Relaxed surfaces of Y3Ru (Pnma)

Miller indices refer to the conventional cell with roughly a = 7.3 Å, b = 9.2 Å, c = 6.3 Å. A slab's termination, or an adsorbate's site, needn't be the most stable one. Unless it was free, the lattice is the bulk crystal's, which may come from another functional.

A (010) slab (8 Ru and 24 Y atoms), relaxed in r2SCAN:
32
Lattice="6.3755 0 0 0 7.3171 0 0 0 32.5108" pbc="T T F"
Y 2.073 1.169 7.743
Y 1.114 4.828 7.743
Y 5.437 0.315 9.251
Y 4.126 3.974 9.251
Ru 0.371 2.79 9.397
Ru 2.817 6.448 9.397
Y 2.112 1.282 11.071
Y 1.076 4.94 11.071
Y 5.305 2.369 12.224
Y 4.259 6.028 12.224
Ru 3.403 0.837 13.957
Y 2.34 3.317 13.963
Ru 6.16 4.496 13.957
Y 0.847 6.975 13.963
Y 5.293 2.38 15.641
Y 4.27 6.039 15.641
Y 2.105 1.278 16.87
Y 1.082 4.937 16.87
Y 5.528 0.342 18.548
Y 4.035 4 18.548
Ru 0.215 2.821 18.554
Ru 2.972 6.48 18.554
Y 2.117 1.289 20.287
Y 1.071 4.948 20.287
Y 5.3 2.377 21.44
Y 4.263 6.035 21.44
Ru 3.558 0.869 23.113
Ru 6.005 4.527 23.113
Y 2.25 3.343 23.26
Y 0.938 7.002 23.26
Y 5.261 2.489 24.768
Y 4.302 6.148 24.768

A (031) slab (16 Ru and 48 Y atoms), relaxed in r2SCAN:
64
Lattice="7.3171 0 0 0 21.2287 0 0 0 25.1651" pbc="T T F"
Y 4.847 3.299 8.028
Y 6.129 13.914 8.028
Y 4.006 6.874 8.062
Y 6.969 17.488 8.062
Ru 6.345 8.14 8.21
Ru 4.631 18.754 8.21
Y 1.384 2.455 8.325
Y 4.976 10.46 8.253
Y 2.275 13.07 8.325
Y 5.999 21.074 8.253
Y 0.315 5.811 8.637
Y 3.344 16.426 8.637
Y 1.206 9.508 8.857
Y 2.452 20.123 8.857
Ru 2.828 4.755 9.361
Ru 0.831 15.369 9.361
Ru 6.506 2.21 9.856
Ru 4.469 12.824 9.856
Y 4.02 1.357 10.874
Y 6.026 8.151 10.891
Y 6.955 11.971 10.874
Y 4.949 18.765 10.891
Y 4.975 4.726 11.116
Y 6.001 15.34 11.116
Y 2.368 7.16 11.266
Y 1.291 17.775 11.266
Y 0.37 0.14 11.413
Y 1.235 3.768 11.438
Y 3.288 10.755 11.413
Y 2.423 14.382 11.438
Ru 0.866 9.716 11.956
Ru 2.793 20.33 11.956
Ru 4.525 7.142 13.209
Ru 6.451 17.757 13.209
Y 6.082 2.477 13.727
Y 4.894 13.091 13.727
Y 6.947 6.104 13.752
Y 4.029 16.718 13.752
Y 6.026 9.698 13.899
Y 4.949 20.313 13.899
Y 2.343 1.519 14.049
Y 1.316 12.133 14.049
Y 3.297 4.887 14.291
Y 2.368 8.707 14.274
Y 0.362 15.502 14.291
Y 1.291 19.322 14.274
Ru 0.811 4.034 15.309
Ru 2.848 14.648 15.309
Ru 4.489 1.489 15.804
Ru 6.487 12.104 15.804
Y 4.865 7.35 16.308
Y 6.111 17.964 16.308
Y 7.002 0.433 16.528
Y 3.973 11.047 16.528
Y 5.934 3.789 16.84
Y 5.042 14.403 16.84
Y 1.318 6.398 16.912
Y 2.341 17.013 16.912
Ru 2.687 8.719 16.955
Ru 0.972 19.333 16.955
Y 2.471 2.945 17.137
Y 0.348 9.984 17.103
Y 1.188 13.559 17.137
Y 3.311 20.599 17.103

A (111) slab (12 Ru and 36 Y atoms), relaxed in r2SCAN:
48
Lattice="9.705 0 0 4.1883 10.3893 0 0 0 27.5609" pbc="T T F"
Y 1.864 1.509 7.76
Y 8.096 4.629 7.816
Y 6.305 8.104 8.083
Y 12.978 9.822 8.597
Ru 9.095 2.525 8.999
Y 10.016 7.653 9.211
Ru 3.613 2.593 9.416
Y 11.379 4.422 9.392
Y 6.437 1.958 9.634
Y 5.02 5.245 9.744
Ru 7.477 6.713 9.82
Ru 12.596 7.385 10.052
Y 7.978 10.276 10.349
Y 0.668 1.458 11.069
Y 8.455 4.505 11.234
Y 5.115 8.277 11.392
Y 11.53 9.46 11.803
Y 3.877 2.847 12.102
Y 11.838 6.005 12.426
Y 8.544 7.631 12.705
Ru 4.813 0.233 12.932
Ru 9.427 0.213 13.431
Y 7.285 2.032 13.395
Y 5.896 5.377 13.495
Ru 8.452 4.997 14.13
Y 6.466 10.223 14.066
Y 10.593 3.179 14.166
Ru 3.361 4.977 14.629
Y 3.817 7.969 14.856
Y 10.229 9.595 15.135
Y 4.297 2.364 15.459
Y 10.537 6.14 15.758
Y 7.247 7.323 16.169
Y 9.423 0.705 16.327
Y 7.506 3.753 16.492
Y 4.384 5.324 17.212
Ru 9.471 8.216 17.509
Ru 4.885 8.887 17.74
Y 7.342 10.355 17.817
Y 1.737 3.253 17.927
Ru 4.561 2.618 18.145
Y 6.5 0.789 18.169
Y 12.051 7.947 18.349
Ru 8.784 2.685 18.562
Y 9.089 5.778 18.964
Y 6.057 7.496 19.478
Y 9.782 0.582 19.744
Y 6.309 3.702 19.801
